Relaxed structures from a DFT study of these cases:
- methoxo(methyl)bis(methylcyclopentadienyl)hafnium adsorbed on bare Cu(111)
- the reaction Hf(MeCp)2Me(OMe) → Hf(MeCp)2(OMe)* + Me* (Hf(MeCp)2Me(OMe) = methoxo(methyl)bis(methylcyclopentadienyl)hafnium) on bare Cu(111)
- the reaction Hf(MeCp)2Me(OMe) → C14H19HfO* + H* (by C-H scission; Hf(MeCp)2Me(OMe) = methoxo(methyl)bis(methylcyclopentadienyl)hafnium) on bare Cu(111)

They can include metastable forms and reference structures, such as a clean host or a free molecule. Learned potentials proposed many of the starting structures, and made any amorphous part.

A slab (C14Cu108H20HfO), relaxed in r2SCAN+rVV10 with the first 54 atoms held:
144
Lattice="13.0813 0 0 -6.5407 11.3288 0 0 0 30" pbc="T T F"
Cu 2.907 0 6
Cu 7.267 0 6
Cu 11.628 0 6
Cu 0.727 1.259 6
Cu 5.087 1.259 6
Cu 9.448 1.259 6
Cu -1.454 2.518 6
Cu 2.907 2.518 6
Cu 7.267 2.518 6
Cu 0.727 3.776 6
Cu 5.087 3.776 6
Cu 9.448 3.776 6
Cu -1.454 5.035 6
Cu 2.907 5.035 6
Cu 7.267 5.035 6
Cu -3.634 6.294 6
Cu 0.727 6.294 6
Cu 5.087 6.294 6
Cu -1.454 7.552 6
Cu 2.907 7.552 6
Cu 7.267 7.552 6
Cu -3.634 8.811 6
Cu 0.727 8.811 6
Cu 5.087 8.811 6
Cu -5.814 10.07 6
Cu -1.454 10.07 6
Cu 2.907 10.07 6
Cu 1.454 0 8.056
Cu 5.814 0 8.056
Cu 10.174 0 8.056
Cu -0.727 1.259 8.056
Cu 3.634 1.259 8.056
Cu 7.994 1.259 8.056
Cu 1.454 2.518 8.056
Cu 5.814 2.518 8.056
Cu 10.174 2.518 8.056
Cu -0.727 3.776 8.056
Cu 3.634 3.776 8.056
Cu 7.994 3.776 8.056
Cu -2.907 5.035 8.056
Cu 1.454 5.035 8.056
Cu 5.814 5.035 8.056
Cu -0.727 6.294 8.056
Cu 3.634 6.294 8.056
Cu 7.994 6.294 8.056
Cu -2.907 7.552 8.056
Cu 1.454 7.552 8.056
Cu 5.814 7.552 8.056
Cu -5.087 8.811 8.056
Cu -0.727 8.811 8.056
Cu 3.634 8.811 8.056
Cu -2.907 10.07 8.056
Cu 1.454 10.07 8.056
Cu 5.814 10.07 8.056
Cu 4.357 0.003 10.099
Cu 2.179 1.258 10.099
Cu 6.539 1.257 10.1
Cu 10.897 1.253 10.099
Cu -0.004 2.513 10.093
Cu 4.362 2.517 10.099
Cu 8.719 2.514 10.097
Cu 2.182 3.775 10.094
Cu 6.541 3.775 10.099
Cu 10.9 3.771 10.096
Cu 0.005 5.045 10.119
Cu 4.365 5.036 10.095
Cu 8.719 5.034 10.097
Cu -2.183 6.292 10.095
Cu 2.171 6.294 10.118
Cu 6.544 6.293 10.099
Cu 0.006 7.544 10.114
Cu 4.363 7.55 10.096
Cu -4.362 7.553 10.1
Cu -2.183 8.816 10.091
Cu 2.18 8.81 10.098
Cu 6.54 8.81 10.099
Cu -4.363 10.071 10.099
Cu -0.005 10.071 10.094
Cu 4.36 10.067 10.099
Cu 2.176 11.325 10.098
Cu 6.538 11.326 10.099
Cu 7.265 0.004 12.141
Cu 0.726 1.248 12.137
Cu 5.086 1.257 12.139
Cu 9.442 1.254 12.132
Cu 2.91 2.51 12.135
Cu 7.265 2.515 12.139
Cu 11.626 2.508 12.131
Cu 0.729 3.751 12.11
Cu 5.091 3.772 12.142
Cu 9.435 3.771 12.129
Cu -1.474 5.026 12.122
Cu 2.925 5.021 12.119
Cu 7.264 5.033 12.139
Cu 5.091 6.292 12.137
Cu 9.44 6.292 12.137
Cu -1.476 7.562 12.107
Cu 2.925 7.566 12.125
Cu 7.265 7.551 12.139
Cu -3.641 8.814 12.138
Cu 0.729 8.835 12.12
Cu 5.091 8.812 12.142
Cu -1.457 10.072 12.134
Cu 2.909 10.075 12.14
Cu 7.266 10.068 12.139
Cu -3.635 11.327 12.14
Cu 5.086 11.324 12.139
Cu 0.734 6.299 12.209
H -0.028 6.477 14.032
H 1.402 5.384 14.365
H 11.555 2.602 14.526
C 0.833 6.258 14.698
H 9.508 5.888 14.839
H 1.481 7.133 14.783
H -1.69 8.001 14.763
H 1.708 3.191 14.861
H 9.988 3.216 15.086
C 11.046 3.114 15.361
O -1.459 4.356 15.595
H 0.662 2.053 15.707
H 8.471 6.993 15.74
C 1.513 2.724 15.832
C 9.283 6.266 15.841
C -1.66 7.722 15.81
H 2.389 2.112 16.065
H 11.116 2.462 16.242
H 8.917 5.431 16.44
H 2.799 5.292 16.483
Hf -0.375 5.646 16.535
C -2.6 6.899 16.461
H 0.149 8.801 16.55
C -0.69 8.154 16.757
C 1.267 3.735 16.902
C 1.984 4.943 17.099
C -2.176 6.775 17.811
C 0.288 3.665 17.922
H -0.436 2.871 18.038
C -1.024 7.588 17.999
C 1.456 5.606 18.229
H -2.688 6.209 18.577
H 1.799 6.548 18.629
C 0.396 4.816 18.738
H -0.488 7.721 18.925
H -0.215 5.044 19.597

A slab (C14Cu108H20HfO), relaxed in r2SCAN+rVV10 with the first 54 atoms held:
144
Lattice="13.0813 0 0 -6.5407 11.3288 0 0 0 30" pbc="T T F"
Cu 2.907 0 6
Cu 7.267 0 6
Cu 11.628 0 6
Cu 0.727 1.259 6
Cu 5.087 1.259 6
Cu 9.448 1.259 6
Cu -1.454 2.518 6
Cu 2.907 2.518 6
Cu 7.267 2.518 6
Cu 0.727 3.776 6
Cu 5.087 3.776 6
Cu 9.448 3.776 6
Cu -1.454 5.035 6
Cu 2.907 5.035 6
Cu 7.267 5.035 6
Cu -3.634 6.294 6
Cu 0.727 6.294 6
Cu 5.087 6.294 6
Cu -1.454 7.552 6
Cu 2.907 7.552 6
Cu 7.267 7.552 6
Cu -3.634 8.811 6
Cu 0.727 8.811 6
Cu 5.087 8.811 6
Cu -5.814 10.07 6
Cu -1.454 10.07 6
Cu 2.907 10.07 6
Cu 1.454 0 8.056
Cu 5.814 0 8.056
Cu 10.174 0 8.056
Cu -0.727 1.259 8.056
Cu 3.634 1.259 8.056
Cu 7.994 1.259 8.056
Cu 1.454 2.518 8.056
Cu 5.814 2.518 8.056
Cu 10.174 2.518 8.056
Cu -0.727 3.776 8.056
Cu 3.634 3.776 8.056
Cu 7.994 3.776 8.056
Cu -2.907 5.035 8.056
Cu 1.454 5.035 8.056
Cu 5.814 5.035 8.056
Cu -0.727 6.294 8.056
Cu 3.634 6.294 8.056
Cu 7.994 6.294 8.056
Cu -2.907 7.552 8.056
Cu 1.454 7.552 8.056
Cu 5.814 7.552 8.056
Cu -5.087 8.811 8.056
Cu -0.727 8.811 8.056
Cu 3.634 8.811 8.056
Cu -2.907 10.07 8.056
Cu 1.454 10.07 8.056
Cu 5.814 10.07 8.056
Cu 4.36 -0.001 10.099
Cu 2.183 1.259 10.094
Cu 6.54 1.254 10.099
Cu 10.905 1.264 10.119
Cu -0.011 2.513 10.113
Cu 4.365 2.516 10.098
Cu 8.719 2.514 10.096
Cu -2.175 3.765 10.12
Cu 2.186 3.773 10.091
Cu 6.541 3.775 10.099
Cu -0.001 5.035 10.097
Cu 4.363 5.033 10.099
Cu 8.718 5.037 10.092
Cu -2.184 6.294 10.097
Cu 2.182 6.291 10.1
Cu 6.539 6.294 10.099
Cu 0 7.552 10.099
Cu 4.36 7.551 10.099
Cu 8.718 7.556 10.097
Cu -2.182 8.812 10.097
Cu 2.179 8.807 10.099
Cu 6.538 8.81 10.099
Cu -4.362 10.072 10.097
Cu -0.001 10.068 10.099
Cu 4.356 10.066 10.096
Cu 2.179 11.322 10.096
Cu 6.539 11.326 10.097
Cu 0.744 1.241 12.119
Cu 9.427 1.247 12.122
Cu 5.086 1.256 12.139
Cu 2.911 2.514 12.133
Cu 7.258 2.513 12.135
Cu 0.746 3.785 12.107
Cu 5.086 3.774 12.139
Cu 9.425 3.784 12.114
Cu 2.914 5.033 12.137
Cu 7.259 5.037 12.138
Cu -1.452 5.052 12.128
Cu 0.729 6.296 12.137
Cu 5.085 6.291 12.14
Cu 9.438 6.295 12.127
Cu -1.453 7.561 12.13
Cu 2.908 7.551 12.138
Cu 7.264 7.55 12.138
Cu -3.637 8.812 12.13
Cu 0.727 8.811 12.14
Cu 5.085 8.803 12.141
Cu -1.454 10.069 12.138
Cu 2.904 10.064 12.137
Cu 7.269 10.061 12.138
Cu -3.63 11.324 12.139
Cu 0.721 11.323 12.142
Cu 5.089 11.303 12.126
Cu 11.627 2.504 12.209
H -0.857 3.033 14.031
H 10.503 2.527 14.385
C 11.545 2.489 14.721
H 0.656 6.289 14.702
H -3.288 6.638 14.725
H 11.875 1.455 14.834
H 1.347 3.518 14.755
H -1.713 7.44 14.848
H 8.75 4.493 14.958
H 8.097 2.872 15.176
C -2.387 6.73 15.351
O -1.767 5.496 15.522
H 2.205 6.513 15.509
C 8.322 3.804 15.697
C 1.146 6.297 15.682
C 1.104 3.712 15.793
H 7.375 4.238 16.026
H 0.72 7.117 16.262
H -2.684 7.168 16.312
C 0.976 4.989 16.375
Hf -1.332 3.891 16.508
H 9.732 1.409 16.641
H 0.936 1.657 16.647
C 0.895 2.726 16.796
C 9.246 3.567 16.847
C 9.867 2.336 17.178
C 0.631 4.79 17.738
C 9.69 4.522 17.793
H 9.411 5.565 17.807
C 0.626 3.393 18.003
C 10.686 2.529 18.312
H 0.464 5.577 18.461
C 10.584 3.891 18.691
H 11.28 1.772 18.8
H 0.425 2.932 18.957
H -2 4.359 19.527

A slab (C14Cu108H20HfO), relaxed in r2SCAN+rVV10 with the first 54 atoms held:
144
Lattice="13.0813 0 0 -6.5407 11.3288 0 0 0 30" pbc="T T F"
Cu 2.907 0 6
Cu 7.267 0 6
Cu 11.628 0 6
Cu 0.727 1.259 6
Cu 5.087 1.259 6
Cu 9.448 1.259 6
Cu -1.454 2.518 6
Cu 2.907 2.518 6
Cu 7.267 2.518 6
Cu 0.727 3.776 6
Cu 5.087 3.776 6
Cu 9.448 3.776 6
Cu -1.454 5.035 6
Cu 2.907 5.035 6
Cu 7.267 5.035 6
Cu -3.634 6.294 6
Cu 0.727 6.294 6
Cu 5.087 6.294 6
Cu -1.454 7.552 6
Cu 2.907 7.552 6
Cu 7.267 7.552 6
Cu -3.634 8.811 6
Cu 0.727 8.811 6
Cu 5.087 8.811 6
Cu -5.814 10.07 6
Cu -1.454 10.07 6
Cu 2.907 10.07 6
Cu 1.454 0 8.056
Cu 5.814 0 8.056
Cu 10.174 0 8.056
Cu -0.727 1.259 8.056
Cu 3.634 1.259 8.056
Cu 7.994 1.259 8.056
Cu 1.454 2.518 8.056
Cu 5.814 2.518 8.056
Cu 10.174 2.518 8.056
Cu -0.727 3.776 8.056
Cu 3.634 3.776 8.056
Cu 7.994 3.776 8.056
Cu -2.907 5.035 8.056
Cu 1.454 5.035 8.056
Cu 5.814 5.035 8.056
Cu -0.727 6.294 8.056
Cu 3.634 6.294 8.056
Cu 7.994 6.294 8.056
Cu -2.907 7.552 8.056
Cu 1.454 7.552 8.056
Cu 5.814 7.552 8.056
Cu -5.087 8.811 8.056
Cu -0.727 8.811 8.056
Cu 3.634 8.811 8.056
Cu -2.907 10.07 8.056
Cu 1.454 10.07 8.056
Cu 5.814 10.07 8.056
Cu 4.358 0.001 10.099
Cu 2.179 1.258 10.098
Cu 6.539 1.258 10.1
Cu 10.896 1.253 10.094
Cu -0.003 2.514 10.093
Cu 4.361 2.517 10.099
Cu 8.719 2.512 10.096
Cu -2.177 3.782 10.118
Cu 2.185 3.776 10.091
Cu 6.541 3.774 10.099
Cu -0.013 5.035 10.115
Cu 4.365 5.034 10.099
Cu 8.72 5.032 10.098
Cu -2.177 6.282 10.118
Cu 2.182 6.291 10.097
Cu 6.542 6.293 10.099
Cu -4.361 7.554 10.095
Cu 0 7.551 10.097
Cu 4.363 7.551 10.098
Cu -2.185 8.814 10.092
Cu 2.181 8.809 10.098
Cu 6.541 8.81 10.099
Cu -4.364 10.073 10.098
Cu -0.003 10.071 10.097
Cu 4.36 10.068 10.098
Cu 2.176 11.325 10.097
Cu 6.538 11.326 10.099
Cu 7.265 -0.001 12.14
Cu 0.728 1.25 12.137
Cu 5.086 1.257 12.14
Cu 9.443 1.252 12.137
Cu 2.912 2.511 12.136
Cu 7.261 2.512 12.141
Cu 11.628 2.489 12.119
Cu 0.744 3.758 12.106
Cu 5.087 3.773 12.138
Cu 9.425 3.764 12.126
Cu 2.91 5.031 12.133
Cu 7.259 5.032 12.139
Cu 0.741 6.304 12.126
Cu 5.087 6.292 12.138
Cu 9.426 6.3 12.121
Cu -1.452 7.574 12.113
Cu 2.916 7.554 12.133
Cu 7.262 7.553 12.141
Cu -3.639 8.813 12.131
Cu 0.726 8.819 12.129
Cu 5.088 8.81 12.137
Cu -1.456 10.077 12.136
Cu 2.907 10.072 12.132
Cu 7.266 10.068 12.14
Cu -3.635 11.327 12.14
Cu 5.085 11.32 12.141
Cu -1.464 5.026 12.21
H -0.699 4.707 14.032
H -1.985 5.967 14.368
C -1.51 5.042 14.714
H 2.619 7.675 14.68
H 0.9 3.085 14.761
H -2.252 4.249 14.828
H 2.988 4.95 14.806
H -1.242 8.252 14.787
H 1.174 8.677 14.917
C 1.769 7.861 15.355
H -2.866 8.618 15.352
O 1.007 6.707 15.511
C -1.822 8.567 15.665
C 0.894 3.372 15.806
H 3.921 3.827 15.792
C 3.163 4.615 15.833
H -1.493 9.578 15.913
H 2.173 8.206 16.315
H 3.577 5.455 16.393
H -1.011 2.476 16.549
C 1.907 4.107 16.454
Hf -0.194 5.562 16.503
H -3.328 6.203 16.555
C -0.115 3.044 16.754
C -1.647 7.634 16.819
C -2.456 6.508 17.115
C 1.493 4.285 17.801
C -0.621 7.672 17.793
H 0.172 8.405 17.837
C 0.266 3.589 17.991
C -1.938 5.86 18.258
H 2.054 4.806 18.563
H -2.348 4.981 18.729
C -0.79 6.579 18.677
H -0.282 3.517 18.917
H -0.171 6.35 19.531

A slab (C14Cu108H20HfO), relaxed in r2SCAN+rVV10 with the first 54 atoms held:
144
Lattice="13.0813 0 0 -6.5407 11.3288 0 0 0 30" pbc="T T F"
Cu 2.907 0 6
Cu 7.267 0 6
Cu 11.628 0 6
Cu 0.727 1.259 6
Cu 5.087 1.259 6
Cu 9.448 1.259 6
Cu -1.454 2.518 6
Cu 2.907 2.518 6
Cu 7.267 2.518 6
Cu 0.727 3.776 6
Cu 5.087 3.776 6
Cu 9.448 3.776 6
Cu -1.454 5.035 6
Cu 2.907 5.035 6
Cu 7.267 5.035 6
Cu -3.634 6.294 6
Cu 0.727 6.294 6
Cu 5.087 6.294 6
Cu -1.454 7.552 6
Cu 2.907 7.552 6
Cu 7.267 7.552 6
Cu -3.634 8.811 6
Cu 0.727 8.811 6
Cu 5.087 8.811 6
Cu -5.814 10.07 6
Cu -1.454 10.07 6
Cu 2.907 10.07 6
Cu 1.454 0 8.056
Cu 5.814 0 8.056
Cu 10.174 0 8.056
Cu -0.727 1.259 8.056
Cu 3.634 1.259 8.056
Cu 7.994 1.259 8.056
Cu 1.454 2.518 8.056
Cu 5.814 2.518 8.056
Cu 10.174 2.518 8.056
Cu -0.727 3.776 8.056
Cu 3.634 3.776 8.056
Cu 7.994 3.776 8.056
Cu -2.907 5.035 8.056
Cu 1.454 5.035 8.056
Cu 5.814 5.035 8.056
Cu -0.727 6.294 8.056
Cu 3.634 6.294 8.056
Cu 7.994 6.294 8.056
Cu -2.907 7.552 8.056
Cu 1.454 7.552 8.056
Cu 5.814 7.552 8.056
Cu -5.087 8.811 8.056
Cu -0.727 8.811 8.056
Cu 3.634 8.811 8.056
Cu -2.907 10.07 8.056
Cu 1.454 10.07 8.056
Cu 5.814 10.07 8.056
Cu 8.721 0.001 10.095
Cu 2.181 1.257 10.096
Cu 6.541 1.258 10.099
Cu 10.899 1.261 10.095
Cu -0.004 2.517 10.096
Cu 4.36 2.513 10.1
Cu 8.718 2.521 10.097
Cu 2.177 3.771 10.1
Cu 6.538 3.774 10.099
Cu 10.898 3.778 10.098
Cu -0.001 5.032 10.1
Cu 4.354 5.025 10.092
Cu 8.72 5.034 10.099
Cu -2.179 6.292 10.099
Cu 2.178 6.286 10.095
Cu 6.537 6.291 10.094
Cu 0.001 7.549 10.1
Cu -4.359 7.552 10.094
Cu 4.362 7.552 10.106
Cu -2.172 8.81 10.091
Cu 2.179 8.807 10.094
Cu 6.536 8.817 10.124
Cu -4.364 10.067 10.107
Cu 0.003 10.068 10.098
Cu 4.364 10.065 10.112
Cu -6.537 11.321 10.114
Cu -2.175 11.326 10.094
Cu 2.925 0.008 12.124
Cu 7.263 0 12.136
Cu 11.617 0.017 12.124
Cu 0.733 1.275 12.126
Cu 5.091 1.257 12.14
Cu 9.439 1.264 12.129
Cu -1.456 2.524 12.135
Cu 2.909 2.518 12.14
Cu 7.265 2.516 12.138
Cu 0.724 3.777 12.14
Cu 5.085 3.768 12.14
Cu 9.446 3.775 12.139
Cu -1.455 5.033 12.139
Cu 2.903 5.028 12.139
Cu 7.266 5.026 12.14
Cu -3.63 6.287 12.139
Cu 0.723 6.287 12.14
Cu 5.079 6.268 12.116
Cu -1.449 7.547 12.139
Cu 2.888 7.539 12.126
Cu 7.277 7.53 12.108
Cu -3.61 8.8 12.115
Cu 0.723 8.807 12.139
Cu -1.45 10.067 12.138
Cu 2.886 10.068 12.12
Cu 5.06 8.795 12.169
Cu -5.79 10.079 12.175
H 7.04 7.781 14.468
C 6.535 8.727 14.618
C 7.158 10.005 14.735
H -4.862 10.203 14.699
H 4.398 8.12 14.844
C 5.138 8.908 14.815
H 2.755 10.371 14.92
C 6.139 10.95 15.03
H 10.083 0.616 15.074
C 4.892 10.285 15.078
H -0.251 0.678 15.191
C 3.575 10.906 15.408
H -3.765 8.531 16.154
H 7.623 6.479 16.542
H 3.388 10.893 16.486
H 2.891 8.304 16.812
C -4.39 8.384 17.022
Hf 6.343 9.34 17.028
C 7.785 7.307 17.219
H 12.067 0.63 17.689
H 0.746 0.659 17.652
C 3.354 8.307 17.807
O 4.652 8.807 17.758
C 12.963 0.057 17.951
C -4.476 9.228 18.142
H 3.343 7.281 18.192
H -3.939 10.153 18.288
H 5.653 5.953 18.378
C 7.181 7.455 18.493
H 2.737 8.925 18.467
C 7.666 8.659 19.045
H 6.449 11.306 19.042
C 6.211 6.515 19.127
H 6.736 5.793 19.758
H 5.497 7.051 19.753
H 7.364 9.081 19.993

A slab (C14Cu108H20HfO), relaxed in r2SCAN+rVV10 with the first 54 atoms held:
144
Lattice="13.0813 0 0 -6.5407 11.3288 0 0 0 30" pbc="T T F"
Cu 2.907 0 6
Cu 7.267 0 6
Cu 11.628 0 6
Cu 0.727 1.259 6
Cu 5.087 1.259 6
Cu 9.448 1.259 6
Cu -1.454 2.518 6
Cu 2.907 2.518 6
Cu 7.267 2.518 6
Cu 0.727 3.776 6
Cu 5.087 3.776 6
Cu 9.448 3.776 6
Cu -1.454 5.035 6
Cu 2.907 5.035 6
Cu 7.267 5.035 6
Cu -3.634 6.294 6
Cu 0.727 6.294 6
Cu 5.087 6.294 6
Cu -1.454 7.552 6
Cu 2.907 7.552 6
Cu 7.267 7.552 6
Cu -3.634 8.811 6
Cu 0.727 8.811 6
Cu 5.087 8.811 6
Cu -5.814 10.07 6
Cu -1.454 10.07 6
Cu 2.907 10.07 6
Cu 1.454 0 8.056
Cu 5.814 0 8.056
Cu 10.174 0 8.056
Cu -0.727 1.259 8.056
Cu 3.634 1.259 8.056
Cu 7.994 1.259 8.056
Cu 1.454 2.518 8.056
Cu 5.814 2.518 8.056
Cu 10.174 2.518 8.056
Cu -0.727 3.776 8.056
Cu 3.634 3.776 8.056
Cu 7.994 3.776 8.056
Cu -2.907 5.035 8.056
Cu 1.454 5.035 8.056
Cu 5.814 5.035 8.056
Cu -0.727 6.294 8.056
Cu 3.634 6.294 8.056
Cu 7.994 6.294 8.056
Cu -2.907 7.552 8.056
Cu 1.454 7.552 8.056
Cu 5.814 7.552 8.056
Cu -5.087 8.811 8.056
Cu -0.727 8.811 8.056
Cu 3.634 8.811 8.056
Cu -2.907 10.07 8.056
Cu 1.454 10.07 8.056
Cu 5.814 10.07 8.056
Cu 4.355 0.004 10.093
Cu 13.079 -0.001 10.099
Cu 2.177 1.26 10.099
Cu 6.538 1.257 10.1
Cu 10.897 1.253 10.097
Cu -0.003 2.514 10.095
Cu 4.36 2.517 10.099
Cu 8.716 2.509 10.095
Cu 2.182 3.777 10.095
Cu 6.541 3.774 10.099
Cu 10.899 3.774 10.103
Cu -0.005 5.037 10.113
Cu 4.365 5.034 10.096
Cu 8.72 5.03 10.095
Cu -2.174 6.293 10.12
Cu 2.182 6.294 10.099
Cu 6.541 6.292 10.099
Cu -4.361 7.553 10.095
Cu -0.006 7.55 10.113
Cu 4.366 7.551 10.097
Cu -2.18 8.806 10.107
Cu 2.183 8.808 10.094
Cu 6.54 8.811 10.099
Cu -4.365 10.076 10.092
Cu -0.002 10.07 10.094
Cu 4.36 10.068 10.1
Cu 2.178 11.325 10.1
Cu 2.904 0.001 12.138
Cu 7.266 0.002 12.14
Cu 0.725 1.254 12.138
Cu 5.084 1.261 12.14
Cu 9.445 1.253 12.139
Cu 2.909 2.514 12.135
Cu 7.263 2.512 12.139
Cu 11.626 2.499 12.131
Cu 0.732 3.76 12.12
Cu 5.088 3.774 12.137
Cu 9.433 3.761 12.124
Cu 2.917 5.03 12.128
Cu 7.262 5.03 12.139
Cu 0.747 6.292 12.136
Cu 5.088 6.292 12.139
Cu 9.425 6.29 12.114
Cu 2.917 7.554 12.131
Cu 7.262 7.553 12.14
Cu -3.653 8.823 12.119
Cu 0.741 8.828 12.116
Cu 5.088 8.809 12.139
Cu -1.455 10.089 12.12
Cu 2.91 10.069 12.141
Cu 7.262 10.071 12.139
Cu 5.085 11.323 12.139
Cu -1.461 5.004 12.155
Cu -1.459 7.569 12.17
H -3.203 6.304 14.63
H -1.602 8.487 14.616
C -2.124 6.308 14.721
C -1.28 7.458 14.7
H 1.144 3.777 14.865
C 0.053 7.012 14.918
H -1.647 4.157 15.048
C -1.303 5.176 14.95
H 0.924 7.648 14.992
H 2.152 5.209 15.087
C 0.046 5.605 15.077
C 1.217 4.733 15.391
H -3.924 8.183 16.118
H 1.278 4.517 16.461
H -1.89 9.74 16.939
H 2.291 7.105 17.015
C -3.377 8.073 17.043
Hf -1.283 6.642 17.064
H -0.956 3.869 17.506
H 10.391 4.169 17.476
C -2.292 8.887 17.468
C -1.733 4.575 17.818
O 0.442 6.824 17.883
H 8.769 6.292 17.985
C -3.584 7.087 18.022
C 1.809 7.055 17.999
H 2.001 7.998 18.522
H 2.28 6.246 18.568
C -1.868 8.44 18.746
H -1.754 4.569 18.912
H -0.08 9.599 18.971
C -2.646 7.308 19.068
C -0.796 9.051 19.584
H -2.544 6.71 19.961
H -0.252 8.291 20.145
H -1.227 9.756 20.301

A slab (C14Cu108H20HfO), relaxed in r2SCAN+rVV10 with the first 54 atoms held:
144
Lattice="13.0813 0 0 -6.5407 11.3288 0 0 0 30" pbc="T T F"
Cu 2.907 0 6
Cu 7.267 0 6
Cu 11.628 0 6
Cu 0.727 1.259 6
Cu 5.087 1.259 6
Cu 9.448 1.259 6
Cu -1.454 2.518 6
Cu 2.907 2.518 6
Cu 7.267 2.518 6
Cu 0.727 3.776 6
Cu 5.087 3.776 6
Cu 9.448 3.776 6
Cu -1.454 5.035 6
Cu 2.907 5.035 6
Cu 7.267 5.035 6
Cu -3.634 6.294 6
Cu 0.727 6.294 6
Cu 5.087 6.294 6
Cu -1.454 7.553 6
Cu 2.907 7.553 6
Cu 7.267 7.553 6
Cu -3.634 8.811 6
Cu 0.727 8.811 6
Cu 5.087 8.811 6
Cu -5.814 10.07 6
Cu -1.453 10.07 6
Cu 2.907 10.07 6
Cu 1.454 0 8.056
Cu 5.814 0 8.056
Cu 10.174 0 8.056
Cu -0.727 1.259 8.056
Cu 3.634 1.259 8.056
Cu 7.994 1.259 8.056
Cu 1.454 2.518 8.056
Cu 5.814 2.518 8.056
Cu 10.174 2.518 8.056
Cu -0.727 3.776 8.056
Cu 3.634 3.776 8.056
Cu 7.994 3.776 8.056
Cu -2.907 5.035 8.056
Cu 1.454 5.035 8.056
Cu 5.814 5.035 8.056
Cu -0.727 6.294 8.056
Cu 3.634 6.294 8.056
Cu 7.994 6.294 8.056
Cu -2.907 7.553 8.056
Cu 1.454 7.553 8.056
Cu 5.814 7.553 8.056
Cu -5.087 8.811 8.056
Cu -0.727 8.811 8.056
Cu 3.634 8.811 8.056
Cu -2.907 10.07 8.056
Cu 1.454 10.07 8.056
Cu 5.814 10.07 8.056
Cu 2.183 1.259 10.09
Cu 6.553 1.279 10.129
Cu 10.902 1.26 10.084
Cu 0.001 2.526 10.088
Cu 4.362 2.514 10.089
Cu 8.724 2.521 10.104
Cu 2.174 3.777 10.098
Cu 6.542 3.774 10.104
Cu 10.883 3.798 10.141
Cu -0.007 5.039 10.116
Cu 4.361 5.038 10.087
Cu 8.719 5.03 10.099
Cu -2.175 6.288 10.102
Cu 2.163 6.291 10.118
Cu 6.552 6.271 10.125
Cu 0.001 7.541 10.12
Cu 8.72 7.546 10.09
Cu 4.364 7.552 10.087
Cu -2.171 8.793 10.107
Cu 2.182 8.811 10.089
Cu 6.541 8.809 10.093
Cu -4.363 10.074 10.087
Cu -0.001 10.07 10.083
Cu 4.361 10.066 10.096
Cu -2.181 11.328 10.085
Cu 2.176 11.324 10.089
Cu 6.538 11.325 10.09
Cu 2.907 0 12.13
Cu 0.727 1.247 12.107
Cu 9.464 1.22 12.101
Cu 5.08 1.256 12.132
Cu 2.9 2.508 12.128
Cu 11.622 2.508 12.089
Cu 0.724 3.78 12.132
Cu 5.047 3.77 12.108
Cu 2.912 5.028 12.124
Cu -3.62 6.312 12.102
Cu 5.082 6.292 12.126
Cu 2.917 7.559 12.109
Cu 7.268 7.553 12.132
Cu -3.652 8.826 12.096
Cu 0.734 8.821 12.112
Cu 5.092 8.808 12.135
Cu -1.45 10.081 12.102
Cu 2.911 10.062 12.136
Cu 7.265 10.068 12.134
Cu 0.73 11.325 12.129
Cu 5.094 11.32 12.131
Cu 7.271 2.52 12.201
Cu 9.436 3.781 12.201
Cu 7.264 5.027 12.2
Cu 0.725 6.286 12.232
Cu -1.436 7.53 12.18
Cu -1.442 5.052 12.258
C 7.974 3.769 13.877
H -2.224 8.407 14.038
H 11.287 2.636 14.344
H 7.482 2.883 14.306
H 8.99 3.794 14.302
H 7.446 4.64 14.296
H 0.897 2.847 14.361
H 2.567 7.726 14.598
H 0.589 9.05 14.647
H 3.163 6.091 14.933
O 1.116 6.297 14.886
C -2.006 7.839 14.938
C -1.195 3.113 15.109
C 0.221 3.216 15.124
Hf -0.68 5.637 15.074
H 9.303 6.485 15.081
C 2.38 6.814 15.183
C -2.864 6.86 15.52
C 0.116 9.135 15.633
H -0.314 10.139 15.682
C -0.946 8.111 15.824
H 2.709 4.023 15.953
H 2.451 7.067 16.247
C -1.683 3.669 16.3
C 0.617 3.809 16.338
H 0.892 9.059 16.394
H 10.361 3.722 16.591
C 2.021 3.998 16.798
C -2.326 6.527 16.769
C -1.11 7.248 16.934
C -0.563 4.129 17.051
H 2.317 3.163 17.439
H 2.144 4.915 17.375
H -2.745 5.832 17.478
H -0.46 7.211 17.798
H -0.596 4.578 18.033
